Relaxed crystal structures

Cr8IrC7 (P-6m2), relaxed in PBEsol:
{"group": "P-6m2", "cell": {"a": 2.674, "c": 22.324}, "sites": [["Cr", "2g", 0, 0, 0.0581], ["Cr", "2g", 0, 0, 0.1744], ["Cr", "2g", 0, 0, 0.2906], ["Cr", "2g", 0, 0, 0.4057], ["C", "1c", "1/3", "2/3", 0], ["C", "2h", "1/3", "2/3", 0.1165], ["C", "2h", "1/3", "2/3", 0.2331], ["C", "2h", "1/3", "2/3", 0.3503], ["Ir", "1d", "1/3", "2/3", 0.5]]}
